Relaxed point defects in Sn13O10F6 (C2/c)

Each is one defect in a periodic cell, named by the atoms that it adds and removes. Nearby atoms may have rearranged, and its site needn't be the most stable one. Unless it was free, the lattice is the bulk crystal's, which may come from another functional.

One interstitial Sn atom (F36O60Sn79, charge +3, atomic moments summing to 0.8 μB), relaxed in r2SCAN:
175
Lattice="7.4337 -11.1562 -0.0664 7.4337 11.1562 -0.0664 -1.5916 0 22.1644" pbc="T T T"
Sn 7.965 -7.216 -0.029
O 12.333 -1.283 0.226
Sn 8.103 -10.058 0.307
Sn 7.975 -1.647 0.335
O 4.788 -4.719 0.405
O 4.769 2.379 0.407
Sn 7.824 5.358 0.411
Sn 11.27 -3.013 1.104
Sn 11.305 4.547 1.145
O 7.071 -3.499 1.211
O 7.386 10.484 1.179
Sn 3.99 0.546 1.268
O 7.074 3.389 1.304
F 9.589 -7.436 1.396
F 10.254 0.161 1.55
F 9.667 7.427 1.47
F 6.829 -6.894 1.661
Sn 12.69 0.169 1.8
Sn 4.97 -3.293 2.077
O 9.341 -2.403 2.107
O 1.88 0.958 2.131
Sn 5.114 3.875 2.084
O 9.144 4.81 2.137
Sn 8.445 -4.318 2.77
O 11.814 -1.445 2.943
F 6.544 0.656 2.934
Sn 8.49 2.869 2.921
F 6.882 8.27 2.93
O 4.075 -5.141 2.997
Sn 1.162 -1.135 2.975
O 4.159 2.116 3.07
Sn 9.772 -0.793 3.386
Sn 9.408 6.518 3.35
Sn 2.089 2.546 3.521
O 6.514 -4.08 3.779
O 6.567 3.293 3.964
O 6.879 10.711 3.977
Sn 5.562 1.48 4.534
Sn 5.685 9.024 4.521
Sn 5.319 -5.652 4.603
F 8.792 -3.163 4.723
F 1.779 0.715 4.909
F 8.965 4.064 4.854
Sn 6.75 -2.68 5.422
Sn 6.988 -10.133 5.499
Sn 6.896 4.739 5.523
F 4.595 -3.916 5.576
F 12.443 0.017 5.763
F 4.857 4.038 6.137
Sn 8.352 -5.871 6.474
Sn 1.018 -2.208 6.636
Sn 8.302 1.496 6.564
O 7.082 -4.188 6.817
O 7.253 3.293 7.048
O -0.034 -0.393 7.112
Sn 11.753 2.754 7.537
Sn 4.338 6.458 7.607
Sn 4.441 -0.881 7.695
O 9.669 -5.132 7.934
F 7.259 -6.654 8.02
O 9.695 2.196 7.98
O 2.383 -1.484 8.067
Sn 12.95 -0.915 8.073
Sn 5.518 -4.693 8.249
F 7.271 0.721 8.153
Sn 5.401 2.831 8.15
F 7.437 8.196 8.17
O 12.185 1.052 8.667
O 4.846 -2.644 8.751
O 4.639 4.806 8.862
Sn 8.798 3.931 9.013
Sn 8.988 -3.452 9.127
Sn 1.407 0.235 9.06
F 11.437 -3.737 9.394
F 11.531 3.606 9.415
F 4.21 -0.102 9.604
O 6.905 -4.093 9.73
O 6.847 10.861 9.74
Sn 2.739 -3.055 9.844
Sn 10.104 0.64 9.785
O 6.772 3.427 9.756
Sn 2.672 4.377 9.903
Sn 6.099 -9.475 10.56
Sn 6.181 -2.053 10.561
O 9.155 2.466 10.637
Sn 6.072 5.372 10.622
O 9.27 -4.91 10.698
O 1.779 -1.249 10.69
O 11.545 1.238 11.342
O 4.192 -2.444 11.419
Sn 7.258 -5.385 11.526
Sn 7.174 2.041 11.503
O 4.087 4.89 11.512
Sn 7.228 9.496 11.494
Sn 10.606 3.044 12.234
O 6.486 -10.802 12.322
O 6.564 -3.433 12.316
Sn 3.212 -0.626 12.251
Sn 10.678 -4.415 12.36
O 6.473 4.044 12.358
F 9.15 0.082 12.472
F 1.771 -3.596 12.562
F 1.844 3.738 12.769
Sn 11.946 -0.231 12.985
Sn 4.523 -3.909 13.063
Sn 4.445 3.434 13.106
O 8.645 -4.819 13.34
O 1.104 -1.065 13.332
O 8.536 2.618 13.304
F 5.985 -0.691 13.844
Sn 7.851 4.639 13.887
F 5.932 -8.16 14.028
Sn 7.89 -2.834 13.971
O 3.566 -2.161 14.035
Sn 0.402 0.882 14.028
O 10.982 1.478 13.996
F 6.052 6.584 14.017
O 3.635 5.146 14.212
Sn 8.926 0.866 14.382
Sn 1.525 -2.777 14.469
Sn 8.972 -6.502 14.555
O 5.962 -3.249 14.975
O 13.387 0.369 14.954
O 6.172 4.08 15.153
Sn 4.938 -1.418 15.439
Sn 4.88 -9.002 15.556
Sn 5.038 5.824 15.638
F 8.298 -3.909 16.064
F 0.889 -0.329 16.12
F 8.543 3.661 16.469
Sn 6.308 10.04 16.504
Sn 6.244 -4.664 16.552
Sn 6.556 2.649 16.661
F 4.148 -4.023 17.067
F 11.65 -0.398 17.123
F 4.452 3.305 17.244
Sn 7.523 -1.365 17.511
Sn 0.198 2.094 17.644
Sn 7.89 5.716 17.563
O 6.453 -3.144 18.062
O -0.833 0.287 18.178
O 6.731 4.056 18.315
Sn 10.866 -2.829 18.464
Sn 3.726 0.896 18.665
Sn 3.833 -6.506 18.837
Sn 4.525 -2.694 18.954
O 8.869 -2.116 18.961
O 1.61 1.373 19.048
F 6.512 -0.512 19.078
Sn 12.144 0.706 19.062
O 9.208 5.161 19.149
F 6.643 -8.349 19.25
Sn 4.752 4.519 19.192
F 7.014 6.601 19.366
O 4.096 -4.647 19.813
O 11.351 -1.242 19.753
Sn 0.705 -0.437 19.943
O 3.93 2.596 19.93
Sn 7.884 -3.763 20.008
Sn 8.03 3.48 20.145
F 10.474 -3.781 20.296
F 3.432 -0.021 20.525
Sn 9.373 -0.622 20.725
Sn 1.54 -4.299 20.758
O 5.851 -2.962 20.778
O -1.349 -0.049 20.821
Sn 1.898 2.848 20.837
F 4.013 -7.174 20.854
O 6.027 3.918 20.893
O 8.332 -2.344 21.631
Sn 5.228 9.191 21.557
Sn 5.067 -4.707 21.665
O 0.997 0.947 21.668
O 8.275 5.107 21.683
Sn 5.241 2.011 21.756

One interstitial Sn atom (F36O60Sn79, charge +1, atomic moments summing to 0.6 μB), loosely relaxed in r2SCAN:
175
Lattice="7.4337 -11.1562 -0.0664 7.4337 11.1562 -0.0664 -1.5916 0 22.1644" pbc="T T T"
Sn 7.903 -1.967 0.334
O 12.28 -1.112 0.326
Sn 7.982 5.28 0.319
Sn 8.056 -9.464 0.375
O 4.891 -4.967 0.374
O 4.972 2.284 0.399
O 7.21 -3.947 1.227
Sn 11.258 -2.81 1.19
O 7.314 3.311 1.239
Sn 11.41 4.381 1.151
O 7.22 10.954 1.247
Sn 3.987 0.528 1.275
F 2.474 -3.824 1.424
F 9.837 0.001 1.425
F 2.653 3.601 1.543
Sn 5.206 -3.47 2
Sn 12.691 0.338 1.984
Sn 5.339 3.784 2.012
O 9.275 -2.533 2.111
O 9.318 4.787 2.137
O 1.93 1.065 2.233
F 6.651 -6.623 2.825
F 6.529 8.223 2.782
Sn 8.566 -4.526 2.854
O 11.632 -1.404 2.947
Sn 1.126 -0.848 2.948
F 6.752 0.605 2.883
Sn 8.689 2.858 2.916
O 4.253 -5.196 3.017
O 4.362 2.089 3.053
Sn 9.556 -0.808 3.336
Sn 9.618 6.535 3.27
Sn 2.325 2.743 3.431
O 14.081 -0.379 3.837
O 6.676 -4.079 3.907
O 6.746 3.24 3.91
Sn 5.638 -5.881 4.448
Sn 13.018 -2.172 4.363
Sn 5.754 1.412 4.481
F 9.029 -3.303 4.828
F 1.59 0.324 4.921
F 9.071 4.081 4.872
Sn 6.962 -10.104 5.479
Sn 6.973 -2.646 5.474
Sn 6.983 4.73 5.454
F 12.361 0.324 5.941
F 4.938 -3.407 6.03
F 4.975 3.941 6.009
Sn 8.373 -5.892 6.486
Sn 8.414 1.533 6.518
Sn 8.331 8.952 6.48
O 7.316 -4.099 7.003
O 7.347 3.327 7.029
O -0.148 -0.406 7.069
Sn 4.33 -0.935 7.622
Sn 11.838 2.844 7.578
Sn 4.364 6.518 7.622
O 9.73 -5.206 7.947
O 2.268 -1.525 7.996
Sn 12.846 -0.857 8.006
O 9.774 2.252 7.95
F 7.293 8.148 8.046
F 7.338 -6.699 8.054
Sn 5.438 -4.583 8.067
F 7.407 0.744 8.11
Sn 5.454 2.853 8.086
O 12.188 1.112 8.715
O 4.699 -2.64 8.788
O 4.729 4.807 8.781
Sn 8.797 -3.487 8.971
Sn 1.347 0.198 9.031
Sn 8.804 3.972 8.95
F 11.538 -3.792 9.437
F 4.042 -0.094 9.513
F 11.576 3.656 9.484
O 6.791 -4.023 9.709
Sn 10.114 0.686 9.74
O 6.814 3.436 9.723
O 6.776 10.817 9.715
Sn 2.642 -3.086 9.811
Sn 2.661 4.385 9.82
Sn 6.099 -9.501 10.574
O 9.156 -4.955 10.606
Sn 6.053 -2.059 10.573
O 9.18 2.502 10.584
Sn 6.071 5.395 10.586
O 1.703 -1.273 10.662
O 4.055 -2.51 11.43
O 11.531 1.262 11.363
O 4.076 4.957 11.435
Sn 7.158 -5.383 11.454
Sn 7.187 2.069 11.451
Sn 7.137 9.465 11.455
Sn 10.57 -4.386 12.228
Sn 10.595 3.09 12.184
O 6.447 -10.868 12.318
O 6.43 -3.412 12.311
Sn 3.116 -0.692 12.273
O 6.44 4.031 12.331
F 9.201 0.11 12.517
F 1.717 -3.702 12.612
F 1.687 3.796 12.581
Sn 11.849 -0.214 12.982
Sn 4.429 -3.97 13.056
Sn 4.445 3.486 13.072
O 8.545 2.655 13.217
O 8.505 -4.802 13.259
O 1.07 -1.136 13.317
Sn 7.801 -2.822 13.926
F 5.884 -0.757 13.917
F 5.971 -8.188 13.961
Sn 0.379 0.838 14.003
O 10.975 1.519 14.035
Sn 7.795 4.582 13.974
F 5.887 6.701 14.013
O 3.506 -2.261 14.092
O 3.497 5.201 14.095
Sn 8.863 -6.527 14.4
Sn 8.903 0.965 14.408
Sn 1.44 -2.839 14.486
O 5.964 -3.314 15.033
O 13.386 0.376 14.978
O 5.907 4.093 15.034
Sn 4.925 -8.966 15.534
Sn 4.874 -1.535 15.514
Sn 4.847 5.88 15.568
F 8.293 3.34 15.943
F 8.356 -3.88 16.053
F 0.906 -0.316 16.105
Sn 6.242 2.626 16.549
Sn 6.325 10.073 16.549
Sn 6.386 -4.691 16.6
F 4.259 -4.065 17.211
F 11.571 -0.587 17.172
F 4.204 3.304 17.212
Sn 7.552 -1.336 17.577
Sn 7.588 5.871 17.629
Sn 0.258 2.128 17.656
O 6.584 -3.18 18.136
O 6.583 4.041 18.116
O -0.869 0.367 18.155
Sn 11.023 -2.558 18.504
Sn 3.662 -6.492 18.703
Sn 3.681 0.762 18.709
O 8.987 -1.997 18.987
O 9.017 5.183 19.008
Sn 4.623 -2.865 19.138
Sn 12.182 0.921 19.115
O 1.6 1.377 19.117
F 6.656 -8.258 19.187
F 6.556 -0.558 19.189
Sn 4.724 4.446 19.23
F 6.573 6.534 19.281
O 3.971 -4.793 19.907
O 11.397 -1.012 19.868
O 4.027 2.46 19.92
Sn 7.986 -3.756 19.975
Sn 8.135 3.426 20.03
Sn 0.6 -0.319 20.132
F 10.839 3.788 20.518
F 10.838 -3.566 20.56
F 3.35 -0.069 20.602
O 6.065 -10.814 20.801
O 6.037 -3.375 20.787
Sn 9.32 -0.489 20.822
O 6.113 3.859 20.8
Sn 1.879 -4.408 20.921
Sn 2.023 2.826 20.892
O 8.352 -2.281 21.634
Sn 5.314 -5.352 21.691
Sn 5.405 1.901 21.708
O 8.422 4.91 21.659
Sn 5.253 9.547 21.701
O 1.021 1.115 21.772
Sn 2.74 5.806 21.805

F in place of one O atom (F37O59Sn78, charge +1), loosely relaxed in r2SCAN:
174
Lattice="7.4337 -11.1562 -0.0664 7.4337 11.1562 -0.0664 -1.5916 0 22.1644" pbc="T T T"
O 12.302 -1.279 0.322
Sn 7.989 5.413 0.334
Sn 7.864 -9.525 0.371
O 4.9 -4.981 0.366
Sn 7.969 -2.075 0.365
O 4.879 2.434 0.405
Sn 11.36 -3.089 1.135
Sn 11.384 4.373 1.131
O 7.25 -4.036 1.235
O 7.219 3.464 1.218
O 7.177 10.889 1.229
F 2.486 3.68 1.406
F 2.515 -3.802 1.489
F 9.948 -0.09 1.476
Sn 4.138 0.658 1.454
Sn 5.254 -3.517 2.005
Sn 12.594 0.207 1.951
Sn 5.235 3.991 2.006
O 9.311 -2.645 2.148
O 1.838 1.137 2.112
O 9.303 4.81 2.143
F 6.652 -6.738 2.822
F 6.292 0.73 2.776
F 6.679 8.203 2.83
Sn 8.604 -4.581 2.882
Sn 1.151 -0.808 2.937
Sn 8.582 2.9 2.87
O 4.287 -5.238 3.01
O 11.709 -1.521 2.981
O 4.192 2.273 3.055
Sn 2.104 2.876 3.297
Sn 9.666 6.522 3.314
Sn 9.65 -0.968 3.359
O 6.705 -4.147 3.917
O 14.126 -0.381 3.853
O 6.659 3.346 3.877
Sn 5.664 -5.95 4.44
Sn 5.571 1.632 4.538
Sn 5.687 8.957 4.457
F 9.012 4.067 4.845
F 9.066 -3.358 4.852
F 1.625 0.452 4.854
Sn 6.978 -10.088 5.468
Sn 6.987 -2.694 5.468
Sn 6.959 4.777 5.474
F 4.936 3.929 5.932
F 4.958 -3.435 6.037
F 12.386 0.313 5.976
Sn 8.385 -5.92 6.502
Sn 8.383 1.542 6.497
Sn 8.398 8.99 6.485
O 7.334 -4.123 7.015
O 7.314 3.333 6.998
O -0.088 -0.371 7.067
Sn 4.391 -0.92 7.63
Sn 11.821 2.808 7.563
Sn 4.378 6.519 7.618
O 9.753 -5.22 7.942
O 9.751 2.237 7.936
O 2.326 -1.483 8.005
Sn 12.899 -0.849 8.006
F 7.365 -6.715 8.085
Sn 5.453 -4.581 8.083
F 7.353 0.764 8.085
Sn 5.472 2.848 8.107
F 7.37 8.182 8.053
O 12.181 1.102 8.726
O 4.749 -2.627 8.792
O 4.759 4.811 8.771
Sn 8.812 -3.496 8.96
Sn 1.4 0.241 9.033
Sn 8.835 3.955 8.974
F 11.555 -3.791 9.432
F 4.126 -0.072 9.515
F 11.542 3.651 9.452
O 6.818 -4.026 9.719
O 6.829 3.418 9.719
O 6.829 10.868 9.708
Sn 2.687 -3.052 9.823
Sn 10.124 0.671 9.752
Sn 2.69 4.383 9.82
Sn 6.106 -9.477 10.576
O 9.179 -4.963 10.595
Sn 6.101 -2.054 10.585
O 9.191 2.489 10.598
Sn 6.103 5.397 10.575
O 1.752 -1.234 10.661
O 4.102 -2.478 11.438
O 11.539 1.248 11.368
O 4.109 4.969 11.428
Sn 7.185 9.494 11.442
Sn 7.183 -5.39 11.456
Sn 7.194 2.06 11.458
Sn 10.593 -4.376 12.207
Sn 10.602 3.063 12.215
O 6.468 -10.844 12.313
O 6.462 -3.416 12.32
Sn 3.166 -0.664 12.283
O 6.472 4.033 12.314
F 9.182 0.082 12.516
F 1.734 -3.644 12.568
F 1.733 3.789 12.595
Sn 11.889 -0.225 12.986
Sn 4.463 -3.948 13.071
Sn 4.471 3.5 13.067
O 8.533 -4.813 13.242
O 8.543 2.632 13.241
O 1.097 -1.1 13.301
F 5.917 6.712 13.946
F 5.932 -8.196 13.955
Sn 7.825 -2.861 13.956
F 5.911 -0.744 13.951
Sn 0.391 0.85 14.015
O 10.968 1.493 14.034
Sn 7.826 4.582 13.958
O 3.525 -2.228 14.095
O 3.526 5.225 14.081
Sn 8.902 -6.516 14.411
Sn 8.898 0.924 14.406
Sn 1.46 -2.81 14.462
O 5.951 -3.328 15.027
O 13.386 0.38 14.956
O 5.935 4.121 15.01
Sn 4.904 -8.979 15.54
Sn 4.893 -1.534 15.539
Sn 4.89 5.92 15.527
F 8.325 -4.027 16.001
F 8.299 3.402 15.989
F 0.87 -0.38 16.081
Sn 6.261 10.085 16.53
Sn 6.294 -4.764 16.567
Sn 6.255 2.681 16.555
F 11.663 -0.311 17.134
F 4.231 -4.075 17.181
F 4.208 3.397 17.182
Sn 7.633 -1.516 17.601
Sn 0.222 2.199 17.648
Sn 7.629 5.919 17.575
O 6.593 -3.32 18.135
O 6.574 4.128 18.104
O -0.821 0.36 18.193
Sn 3.619 -6.52 18.71
Sn 11.06 -2.808 18.687
Sn 3.632 0.893 18.754
O 8.991 5.22 19.02
F 6.624 -8.154 19.143
O 9.006 -2.212 19.054
Sn 12.115 0.838 19.103
O 1.55 1.48 19.144
Sn 4.709 4.595 19.15
Sn 4.671 -2.877 19.156
F 6.623 -0.721 19.194
F 6.592 6.7 19.167
O 3.967 -4.822 19.893
O 11.437 -1.089 19.863
Sn 0.532 -0.333 19.89
O 3.969 2.636 19.916
Sn 8.012 -3.947 20.027
Sn 8.056 3.493 20.032
F 10.768 3.779 20.532
F 10.815 -3.624 20.593
F 3.385 0.071 20.632
O 6.029 -3.44 20.802
O 6.054 4.02 20.788
Sn 1.913 -4.383 20.905
Sn 9.313 -0.678 20.854
O -1.291 0.266 20.868
Sn 2.004 3.088 20.877
Sn 5.307 -5.409 21.676
O 8.373 -2.489 21.677
F 0.998 1.212 21.707
Sn 5.335 2.067 21.689
O 8.397 4.965 21.668
Sn 5.289 9.44 21.721

F in place of one Sn atom (F37O60Sn77, charge +1), loosely relaxed in r2SCAN:
174
Lattice="7.4337 -11.1562 -0.0664 7.4337 11.1562 -0.0664 -1.5916 0 22.1644" pbc="T T T"
O 4.829 2.464 0.249
Sn 8.012 -9.547 0.298
O 12.332 -1.245 0.273
O 4.922 -5.018 0.379
Sn 7.955 -2.034 0.41
Sn 7.961 5.349 0.415
Sn 3.97 0.583 1.003
Sn 11.368 -3.073 1.084
O 7.285 -4.038 1.228
Sn 11.4 4.338 1.195
O 7.318 10.835 1.161
O 7.184 3.358 1.252
F 2.533 -3.863 1.426
F 9.976 -0.095 1.499
F 2.624 3.665 1.547
Sn 5.056 3.983 1.777
Sn 5.303 -3.535 2.013
Sn 12.765 0.173 1.957
O 2.033 1.04 2.137
O 9.333 -2.644 2.174
O 9.292 4.785 2.209
F 6.796 8.049 2.68
F 6.693 -6.693 2.825
Sn 8.553 2.753 2.761
Sn 8.636 -4.598 2.873
O 11.805 -1.603 2.89
Sn 1.276 -0.931 2.852
O 4.315 -5.249 3.022
F 6.806 0.891 3.027
O 4.415 2.409 3.086
Sn 9.699 6.542 3.284
Sn 9.775 -0.982 3.378
Sn 2.294 2.701 3.393
O 14.223 -0.545 3.757
O 6.746 -4.139 3.909
O 7.018 3.382 4.163
Sn 5.796 8.769 4.31
Sn 5.707 -5.939 4.458
Sn 5.73 1.73 4.567
F 1.725 0.152 4.844
F 9.083 -3.394 4.922
F 9.486 3.879 5.326
Sn 7.111 -10.345 5.479
Sn 7.027 -2.689 5.474
Sn 7.46 4.921 5.5
F 12.388 0.323 5.826
F 5.032 -3.549 5.999
Sn 8.818 1.903 6.332
F 5.398 4.373 6.358
Sn 8.55 -5.848 6.572
Sn 8.361 8.648 6.589
O 7.206 10.384 6.87
O 7.413 -4.097 7.054
O 7.761 3.602 7.235
Sn 4.503 6.853 7.638
Sn 12.762 -1.067 7.712
Sn 12.321 2.815 7.663
Sn 4.04 -0.94 7.801
O 10.238 2.258 7.855
O 9.894 -5.076 8.035
F 7.185 7.664 8.019
Sn 5.521 -4.546 8.079
O 2.317 -2.061 8.11
F 7.597 -6.644 8.194
F 7.906 1.071 8.26
Sn 5.859 3.386 8.296
O 12.7 0.935 8.533
O 4.914 -2.602 8.739
Sn 9.239 4.279 8.808
Sn 8.831 -3.383 8.979
O 5.08 5.333 8.996
Sn 9.722 0.761 9.436
F 11.589 -3.445 9.466
O 6.883 -4.031 9.745
F 4.659 -7.849 9.828
Sn 2.631 -3.323 9.812
F 3.784 -0.286 9.811
O 7.32 4.401 9.828
O 6.252 9.946 9.809
Sn 2.877 4.655 9.884
Sn 13.366 0.695 10.409
O 9.304 2.653 10.378
F 7.358 -9.187 10.515
Sn 6.097 -2.076 10.549
O 9.252 -4.803 10.667
Sn 6.177 5.952 10.763
O 1.535 -1.85 10.898
O 4.113 -2.558 11.335
O 11.608 1.143 11.342
Sn 7.298 2.649 11.332
Sn 7.25 -5.369 11.464
O 4.258 5.406 11.522
Sn 7.099 8.972 11.476
Sn 11.016 3.12 11.83
Sn 3.054 -0.779 11.959
O 13.754 -0.271 12.131
Sn 10.527 -4.101 12.336
O 6.428 -3.47 12.311
F 9.133 0.226 12.344
O 6.622 4.627 12.34
F 8.785 7.022 12.603
F 2.016 3.959 12.71
Sn 4.41 -3.998 13.01
Sn 11.353 -0.322 12.956
O 8.406 2.83 13.129
Sn 4.615 3.853 13.09
O 8.576 -4.684 13.289
O 0.328 -1.803 13.482
F 5.638 -8.484 13.613
F 5.529 -0.827 13.667
O 3.256 -2.382 13.935
Sn 0.201 0.324 13.917
Sn 7.665 -2.768 13.965
O 10.718 1.38 14.101
Sn 7.986 4.689 14.103
F 6.087 6.952 14.111
O 3.615 5.502 14.167
Sn 8.607 1.107 14.31
Sn 9.021 -6.341 14.496
Sn 1.33 -3.223 14.589
O 5.742 -3.29 14.94
O 13.225 0.22 14.908
O 6.01 4.303 15.009
Sn 4.564 -1.527 15.341
Sn 12.245 2.062 15.341
Sn 4.994 6.1 15.652
F 8.139 -3.907 15.937
F 8.255 3.073 15.891
F 0.742 -0.586 15.996
Sn 6.086 -4.682 16.543
Sn 6.047 2.748 16.501
Sn 6.101 9.977 16.547
F 4.117 3.735 16.918
F 4.052 -4.027 17.126
F 11.516 -0.35 17.081
Sn 0.193 2.045 17.488
Sn 7.411 -1.4 17.565
Sn 7.587 5.889 17.669
O 6.394 -3.214 18.066
O -0.919 0.314 18.107
O 6.51 4.081 18.099
Sn 10.848 -2.684 18.551
Sn 3.58 -6.536 18.709
Sn 3.645 0.793 18.69
F 6.65 -8.225 18.985
O 8.805 -2.084 18.998
Sn 12.072 0.875 19.031
O 1.544 1.384 18.995
F 6.359 -0.593 19.129
O 8.95 5.154 19.082
Sn 4.545 -2.855 19.184
Sn 4.678 4.597 19.207
F 6.558 6.616 19.279
O 11.291 -1.043 19.784
O 3.958 2.574 19.775
O 3.945 -4.836 19.881
Sn 7.949 -3.853 20.012
Sn 0.512 -0.311 19.977
Sn 8.054 3.442 20.113
F 10.608 -3.586 20.422
F 10.769 3.746 20.523
F 3.35 0.049 20.618
O 5.996 -10.871 20.718
Sn 1.855 2.962 20.689
O 5.954 -3.347 20.802
O 6.016 3.971 20.827
Sn 9.29 -0.595 20.883
Sn 1.877 -4.422 20.987
Sn 5.315 -5.382 21.643
O 0.952 1.139 21.63
Sn 5.284 2.026 21.636
Sn 5.251 9.47 21.589
O 8.339 -2.426 21.676
O 8.383 4.906 21.736

F in place of one Sn atom (F37O60Sn77, charge -1), loosely relaxed in r2SCAN:
174
Lattice="7.4337 -11.1562 -0.0664 7.4337 11.1562 -0.0664 -1.5916 0 22.1644" pbc="T T T"
F 9.117 -7.969 0.264
O 12.385 -1.227 0.275
O 4.792 2.574 0.331
O 4.83 -4.883 0.424
Sn 7.979 -1.948 0.407
Sn 0.934 1.282 0.431
Sn 7.868 5.427 0.449
F 6.641 -8.953 0.585
Sn 11.395 -3.004 1.185
Sn 11.341 4.466 1.209
O 7.191 -3.91 1.251
Sn 4.171 0.622 1.302
O 7.173 3.463 1.327
O 7.338 10.795 1.283
F 2.404 -3.721 1.512
F 9.96 -0.057 1.451
Sn 12.794 0.282 1.933
Sn 5.217 -3.394 2.043
O 2.12 0.861 2.018
O 9.285 -2.561 2.206
Sn 5.198 3.835 2.166
O 9.237 4.906 2.226
F 6.55 -6.498 2.794
Sn 8.563 -4.532 2.858
O 11.797 -1.551 2.914
O 4.705 1.942 2.901
Sn 8.648 2.918 2.902
F 6.74 8.058 2.943
Sn 1.316 -0.916 2.987
O 4.226 -5.085 3.071
F 7.11 0.47 3.174
Sn 9.747 -0.858 3.36
Sn 9.59 6.635 3.36
O 6.706 -4.012 3.949
O 14.243 -0.417 3.879
O 6.813 3.288 4.042
Sn 5.625 -5.798 4.47
Sn 5.841 1.402 4.506
Sn 5.719 8.968 4.458
F 9.101 -3.465 4.96
F 1.751 0.114 5.035
F 9.195 3.994 4.98
Sn 7.22 -10.113 5.449
Sn 7.117 -2.634 5.528
Sn 7.155 4.77 5.523
F 5.025 -3.298 6.098
F 12.554 0.493 6.058
F 5.091 4.182 6.19
Sn 8.419 -5.911 6.498
Sn 8.424 8.947 6.535
Sn 8.483 1.551 6.574
O 7.367 -4.122 7.048
O -0.007 -0.38 7.122
O 7.437 3.351 7.098
Sn 4.448 -0.9 7.638
Sn 11.898 2.878 7.615
Sn 4.408 6.527 7.672
O 9.779 -5.227 7.963
O 2.394 -1.496 8.006
Sn 12.934 -0.768 7.992
O 9.842 2.273 8.02
F 7.383 -6.709 8.081
Sn 5.477 -4.555 8.083
Sn 5.516 2.905 8.1
F 7.47 0.786 8.187
F 7.44 8.224 8.189
O 4.797 -2.604 8.821
O 12.25 1.163 8.78
O 4.751 4.832 8.868
Sn 8.835 -3.509 8.99
Sn 1.419 0.242 9
Sn 8.854 3.987 9.012
F 11.523 -3.777 9.498
F 4.164 -0.063 9.531
F 11.625 3.71 9.516
O 6.824 -4.036 9.741
O 6.862 10.9 9.719
Sn 2.714 -3.041 9.795
Sn 10.171 0.717 9.787
O 6.85 3.473 9.757
Sn 2.701 4.372 9.849
Sn 6.145 -9.448 10.624
O 9.172 -4.983 10.621
Sn 6.119 -2.058 10.615
O 1.772 -1.238 10.638
O 9.198 2.506 10.648
Sn 6.089 5.418 10.638
O 11.571 1.311 11.415
Sn 7.195 9.498 11.406
Sn 7.164 -5.411 11.462
O 4.107 -2.474 11.451
Sn 7.193 2.081 11.474
O 4.086 4.962 11.491
O 6.472 -10.87 12.317
Sn 10.566 -4.397 12.258
O 6.447 -3.443 12.338
Sn 3.16 -0.664 12.268
Sn 10.602 3.089 12.275
O 6.451 4.05 12.351
F 9.111 0.119 12.511
F 1.748 -3.656 12.572
F 1.713 3.749 12.617
Sn 11.904 -0.2 13.023
Sn 4.427 -3.964 13.061
Sn 4.47 3.495 13.119
O 8.501 -4.854 13.263
O 1.116 -1.106 13.272
O 8.497 2.656 13.293
F 5.858 -8.16 13.965
Sn 7.812 -2.892 13.974
F 5.909 -0.779 13.963
Sn 0.375 0.819 14.045
O 10.91 1.518 14.037
Sn 7.814 4.613 13.986
F 5.841 6.736 13.979
O 3.516 -2.255 14.115
O 3.487 5.199 14.13
Sn 8.862 -6.561 14.431
Sn 8.865 0.919 14.416
Sn 1.436 -2.804 14.464
O 13.308 0.399 14.898
O 5.956 -3.368 15.05
O 5.935 4.149 15.035
Sn 12.279 2.191 15.499
Sn 4.894 -1.577 15.551
Sn 4.845 5.92 15.571
F 8.344 -4.045 16.012
F 0.761 -0.442 15.977
F 8.308 3.531 16.059
Sn 6.049 10.08 16.52
Sn 6.314 -4.789 16.608
Sn 6.293 2.728 16.596
F 11.52 -0.229 16.924
F 4.185 3.375 17.097
F 4.232 -4.144 17.194
Sn 7.637 -1.521 17.604
Sn 0.206 2.037 17.567
Sn 7.508 6.003 17.652
O 6.6 -3.32 18.137
O -0.939 0.321 18.111
O 6.504 4.18 18.152
Sn 3.774 0.915 18.523
Sn 11.037 -2.78 18.637
Sn 3.512 -6.408 18.753
O 1.671 1.242 18.785
O 8.992 -2.182 19.079
O 8.889 5.327 19.089
F 6.791 -8.39 19.239
Sn 4.683 -2.832 19.162
F 6.595 -0.698 19.161
Sn 12.227 0.909 19.186
Sn 4.599 4.516 19.194
F 6.461 6.796 19.218
O 11.477 -1.078 19.783
O 4.086 2.509 19.817
O 3.887 -4.725 19.946
Sn 0.926 -0.38 19.966
Sn 8.016 -3.883 20.12
Sn 7.999 3.577 20.134
F 3.314 -0.169 20.291
F 10.823 -3.609 20.53
F 10.617 3.886 20.563
O 6.017 -3.339 20.819
Sn 9.382 -0.618 20.865
O -1.32 0.273 20.931
Sn 1.808 3.042 20.904
O 5.956 4.051 20.879
Sn 1.823 -4.301 20.995
O 1.148 1.057 21.522
Sn 5.318 9.441 21.639
Sn 5.244 -5.31 21.72
O 8.386 -2.391 21.723
Sn 5.241 2.101 21.706
O 8.302 5.046 21.748
